Relaxed structures: Cm B4C(010) on Fm-3m PoO2(111)

2 cells of B4C(010) on 6 of PoO2(111), with [101] along [10-1]; the film is strained by +4.0% and −4.4% in the plane and +0.2% along its normal. The learned potential PET-MAD placed the film on the substrate, for up to three pairs of terminations. DFT then relaxed up to 6 Å on each side of the interface, with the rest of the substrate held and the rest of the film rigid, and the same atoms of each slab alone.

The strained slab of Cm B4C(010) alone (144 B and 36 C atoms), relaxed in r2SCAN+rVV10:
180
Lattice="-7.6918 0 0 1.9229 -9.9919 0 0 0 30.24" pbc="T T F"
B -5.326 -5.813 6.843
B -6.287 -0.817 6.843
B -4.315 -7.063 6.851
B -5.277 -2.067 6.851
B -5.84 -7.301 7.335
B -3.797 -5.555 7.341
B -6.801 -2.305 7.335
B -4.759 -0.559 7.341
B -1.032 -6.462 7.827
B -1.994 -1.466 7.827
C -1.755 -7.646 8.142
B -3.152 -7.04 8.134
B -6.526 -5.818 8.102
C -2.717 -2.65 8.142
B -4.113 -2.044 8.134
B -7.488 -0.822 8.101
B -4.164 -9.659 8.156
C -4.583 -8.081 8.172
C -0.285 -5.309 8.168
B -5.126 -4.663 8.156
C -5.545 -3.085 8.172
C -1.247 -0.313 8.168
B -5.976 -7.364 9.034
B -6.938 -2.368 9.034
B -3.742 -5.52 9.051
B -4.703 -0.524 9.051
B 0.052 -9.626 9.43
B -1.114 -8.245 9.448
B -0.909 -4.63 9.43
B -2.075 -3.249 9.448
B -4.26 -7.113 9.575
B -5.455 -5.747 9.554
B -5.221 -2.117 9.575
B -6.417 -0.751 9.554
B -1.619 -9.836 10.042
B 0.571 -8.05 10.035
B -2.581 -4.84 10.042
B -0.391 -3.054 10.035
B 1.037 -9.54 10.908
B -4.394 -8.985 10.936
B -2.116 -8.349 10.91
C -3.659 -7.767 10.922
B -0.799 -7.192 10.91
C -1.26 -5.582 10.921
C -6.119 -5.18 10.917
B 0.076 -4.544 10.908
B -5.355 -3.989 10.936
B -3.078 -3.353 10.91
C -4.621 -2.771 10.922
B -1.761 -2.196 10.91
C -2.222 -0.586 10.921
C -7.08 -0.184 10.917
B -1.652 -9.826 11.81
B 0.59 -8.052 11.813
B -2.613 -4.83 11.81
B -0.372 -3.056 11.813
B -1.127 -8.247 12.342
B -4.277 -7.121 12.284
B -5.456 -5.75 12.295
B -2.088 -3.251 12.342
B -5.238 -2.125 12.284
B -6.417 -0.755 12.295
B 0.048 -9.621 12.353
B -0.914 -4.625 12.353
B -5.978 -7.328 12.828
B -3.739 -5.552 12.827
B -6.939 -2.332 12.828
B -4.701 -0.556 12.827
B -4.184 -9.688 13.718
C -4.603 -8.065 13.719
C -1.777 -7.686 13.719
B -3.271 -7.058 13.719
B -1.076 -6.453 13.72
B -6.471 -5.836 13.719
C -0.316 -5.262 13.719
B -5.146 -4.692 13.718
C -5.564 -3.069 13.719
C -2.738 -2.689 13.719
B -4.232 -2.062 13.719
B -2.037 -1.457 13.72
B -7.433 -0.84 13.719
C -1.277 -0.266 13.719
B -5.979 -7.328 14.611
B -3.737 -5.554 14.614
B -6.94 -2.332 14.611
B -4.699 -0.558 14.614
B 0.05 -9.619 15.085
B -1.129 -8.248 15.096
B -5.454 -5.749 15.143
B -0.912 -4.623 15.085
B -2.091 -3.252 15.096
B -6.415 -0.754 15.143
B -4.279 -7.123 15.154
B -5.241 -2.127 15.154
B -1.651 -9.826 15.629
B 0.587 -8.05 15.628
B -2.613 -4.83 15.629
B -0.374 -3.054 15.628
B 1.056 -9.556 16.52
B -4.441 -8.951 16.521
B -2.144 -8.334 16.52
C -3.681 -7.76 16.52
B -0.819 -7.19 16.52
C -1.238 -5.567 16.52
C -6.103 -5.188 16.52
B 0.095 -4.56 16.52
B -5.402 -3.955 16.521
B -3.106 -3.338 16.52
C -4.643 -2.764 16.52
B -1.78 -2.194 16.52
C -2.199 -0.572 16.52
C -7.065 -0.192 16.52
B -1.652 -9.826 17.412
B 0.59 -8.052 17.415
B -2.613 -4.83 17.412
B -0.372 -3.056 17.415
B -1.127 -8.247 17.944
B -4.277 -7.121 17.886
B -5.456 -5.75 17.897
B -2.088 -3.251 17.944
B -5.238 -2.125 17.886
B -6.417 -0.755 17.897
B 0.048 -9.621 17.955
B -0.914 -4.625 17.955
B -5.978 -7.328 18.43
B -3.739 -5.552 18.429
B -6.939 -2.332 18.43
B -4.701 -0.556 18.429
B -4.167 -9.685 19.319
C -4.608 -8.081 19.313
C -1.778 -7.674 19.327
B -3.28 -7.048 19.323
B -1.022 -6.476 19.276
B -6.449 -5.84 19.325
C -0.298 -5.261 19.314
B -5.128 -4.689 19.319
C -5.569 -3.085 19.313
C -2.739 -2.678 19.327
B -4.242 -2.051 19.323
B -1.983 -1.48 19.276
B -7.411 -0.845 19.325
C -1.26 -0.265 19.314
B -5.958 -7.329 20.2
B -3.757 -5.558 20.201
B -6.919 -2.333 20.2
B -4.719 -0.562 20.201
B 0.047 -9.634 20.672
B -1.125 -8.251 20.69
B -0.915 -4.638 20.672
B -2.086 -3.255 20.69
B -4.28 -7.123 20.779
B -5.442 -5.753 20.77
B -5.242 -2.127 20.779
B -6.404 -0.757 20.77
B -1.666 -9.843 21.18
B 0.592 -8.042 21.186
B -2.627 -4.847 21.18
B -0.369 -3.046 21.186
C -3.638 -7.812 22.021
C -6.094 -5.086 22.023
C -4.6 -2.816 22.021
C -7.055 -0.09 22.023
B 1.123 -9.556 22.119
B -2.186 -8.323 22.128
B -0.823 -7.171 22.118
C -1.213 -5.603 22.097
B 0.162 -4.56 22.119
B -3.147 -3.327 22.128
B -1.784 -2.175 22.118
C -2.175 -0.607 22.097
B -4.384 -8.943 22.386
B -5.345 -3.947 22.386
B -1.528 -9.831 22.884
B 0.476 -8.083 22.899
B -2.49 -4.835 22.884
B -0.485 -3.087 22.899
B -0.006 -9.578 23.413
B -1.043 -8.333 23.427
B -0.968 -4.582 23.413
B -2.005 -3.337 23.427

The strained slab of Cm B4C(010) alone (144 B and 36 C atoms), relaxed in r2SCAN+rVV10:
180
Lattice="-7.6918 0 0 1.9229 -9.9919 0 0 0 30.24" pbc="T T F"
B 0.042 -7.402 6.479
B -1.812 -4.76 6.829
B -0.56 -3.778 6.934
B -1.295 -7.965 7.003
B 0.153 -8.854 7.121
B -1.325 -6.286 7.222
B 1.407 -7.343 7.372
B 0.417 -2.464 7.408
B -3.163 -4.123 7.73
B -2.44 -1.377 7.813
C -2.233 -7.485 8.049
C -3.269 -2.561 8.042
C -1.67 -0.14 8.016
C -4.992 -7.999 8.093
B -3.701 -7.114 8.134
B 0.903 -5.715 8.08
C -0.605 -5.084 8.104
B -0.076 -0.83 8.065
B -4.641 -9.617 8.159
B -5.534 -4.485 8.217
C -5.949 -2.928 8.224
B -4.73 -1.872 8.201
B -4.12 -5.327 8.889
B -5.151 -0.402 8.999
B 1.344 -7.126 9.09
B 0.379 -2.191 9.113
B -0.375 -9.478 9.45
B -1.531 -8.042 9.444
B -1.245 -4.508 9.455
B -2.463 -3.05 9.489
B -4.659 -6.893 9.572
B -5.8 -5.559 9.551
B -6.832 -0.639 9.583
B -5.661 -1.928 9.655
B -2.071 -9.654 9.974
B 0.175 -7.875 10.008
B -2.967 -4.679 9.973
B -0.782 -2.905 10.027
C -5.557 -9.983 10.915
B 0.643 -9.368 10.892
B -4.786 -8.794 10.88
B -2.522 -8.176 10.893
C -4.048 -7.573 10.9
B -1.199 -7.027 10.888
C -1.644 -5.419 10.882
C -6.505 -5.008 10.915
B -0.304 -4.382 10.918
B -5.737 -3.822 10.924
B -3.481 -3.187 10.898
C -5 -2.612 10.944
B -2.162 -2.021 10.903
C -2.623 -0.413 10.892
B -2.051 -9.66 11.793
B 0.19 -7.885 11.795
B -3.013 -4.664 11.793
B -0.771 -2.889 11.795
B -0.352 -9.455 12.335
B -1.526 -8.081 12.324
B -4.676 -6.955 12.266
B -5.855 -5.584 12.277
B -1.313 -4.459 12.335
B -2.488 -3.085 12.324
B -5.638 -1.959 12.266
B -6.817 -0.588 12.277
B 1.315 -7.162 12.811
B -4.139 -5.386 12.809
B 0.353 -2.166 12.811
B -5.1 -0.39 12.809
B -4.583 -9.522 13.701
C -5.002 -7.899 13.701
C -2.176 -7.519 13.702
B -3.67 -6.892 13.701
B -1.475 -6.287 13.702
B 0.821 -5.67 13.701
C -0.715 -5.096 13.702
B -5.545 -4.526 13.701
C -5.964 -2.903 13.701
C -3.137 -2.523 13.702
B -4.631 -1.896 13.701
B -2.436 -1.291 13.702
B -0.14 -0.674 13.701
C -1.677 -0.1 13.702
B 1.314 -7.162 14.594
B -4.136 -5.387 14.596
B 0.353 -2.166 14.594
B -5.098 -0.391 14.596
B -0.349 -9.453 15.067
B -1.529 -8.082 15.078
B -4.679 -6.957 15.136
B -5.853 -5.583 15.125
B -1.311 -4.457 15.067
B -2.49 -3.086 15.078
B -5.64 -1.961 15.136
B -6.814 -0.587 15.125
B -2.05 -9.66 15.612
B 0.188 -7.883 15.61
B -3.012 -4.664 15.612
B -0.773 -2.888 15.61
B 0.657 -9.39 16.502
B -4.84 -8.785 16.503
B -2.544 -8.168 16.502
C -4.08 -7.594 16.503
B -1.218 -7.024 16.502
C -1.637 -5.401 16.502
C -6.502 -5.021 16.503
B -0.305 -4.394 16.502
B -5.802 -3.789 16.503
B -3.505 -3.172 16.502
C -5.042 -2.598 16.503
B -2.18 -2.028 16.502
C -2.599 -0.405 16.502
C -7.464 -0.025 16.503
B -2.051 -9.66 17.395
B 0.19 -7.885 17.397
B -3.013 -4.664 17.395
B -0.771 -2.889 17.397
B -0.352 -9.455 17.937
B -1.526 -8.081 17.926
B -4.676 -6.955 17.868
B -5.855 -5.584 17.88
B -1.313 -4.459 17.937
B -2.488 -3.085 17.926
B -5.638 -1.959 17.868
B -6.817 -0.588 17.88
B 1.315 -7.162 18.413
B -4.139 -5.386 18.411
B 0.353 -2.166 18.413
B -5.1 -0.39 18.411
B -4.571 -9.518 19.312
C -5.003 -7.917 19.319
C -2.189 -7.496 19.276
B -3.68 -6.888 19.299
B -1.419 -6.307 19.256
B 0.84 -5.675 19.304
C -0.677 -5.101 19.269
B -5.533 -4.522 19.312
C -5.965 -2.921 19.319
C -3.151 -2.5 19.276
B -4.641 -1.892 19.299
B -2.381 -1.311 19.256
B -0.121 -0.679 19.304
C -1.639 -0.105 19.269
B 1.32 -7.173 20.229
B -4.162 -5.392 20.181
B 0.358 -2.178 20.229
B -5.123 -0.397 20.181
B -0.362 -9.453 20.589
B -1.498 -8.128 20.579
B -1.324 -4.457 20.589
B -2.459 -3.132 20.579
B -4.675 -6.985 20.745
B -5.864 -5.544 20.746
B -5.637 -1.989 20.745
B -6.825 -0.548 20.746
B -2.032 -9.665 21.098
B -2.994 -4.67 21.098
B 0.169 -7.898 21.222
B -0.793 -2.902 21.222
B -1.184 -7.045 21.928
B -2.145 -2.049 21.928
B 0.613 -9.403 22.021
C -1.589 -5.442 22.039
B -0.349 -4.407 22.021
C -2.551 -0.446 22.039
B -2.428 -8.22 22.056
C -3.956 -7.57 22.122
B -3.39 -3.224 22.056
C -4.918 -2.574 22.122
C -5.592 -9.924 22.156
C -6.553 -4.928 22.156
B -4.485 -8.908 22.614
B -5.447 -3.912 22.614
B -1.866 -9.788 22.829
B -2.827 -4.792 22.829
B -4.152 -6.318 22.952
B -5.114 -1.322 22.952
B -5.652 -5.53 23.213
B -6.614 -0.534 23.213
B -3.306 -9.846 23.614
B -4.267 -4.85 23.614
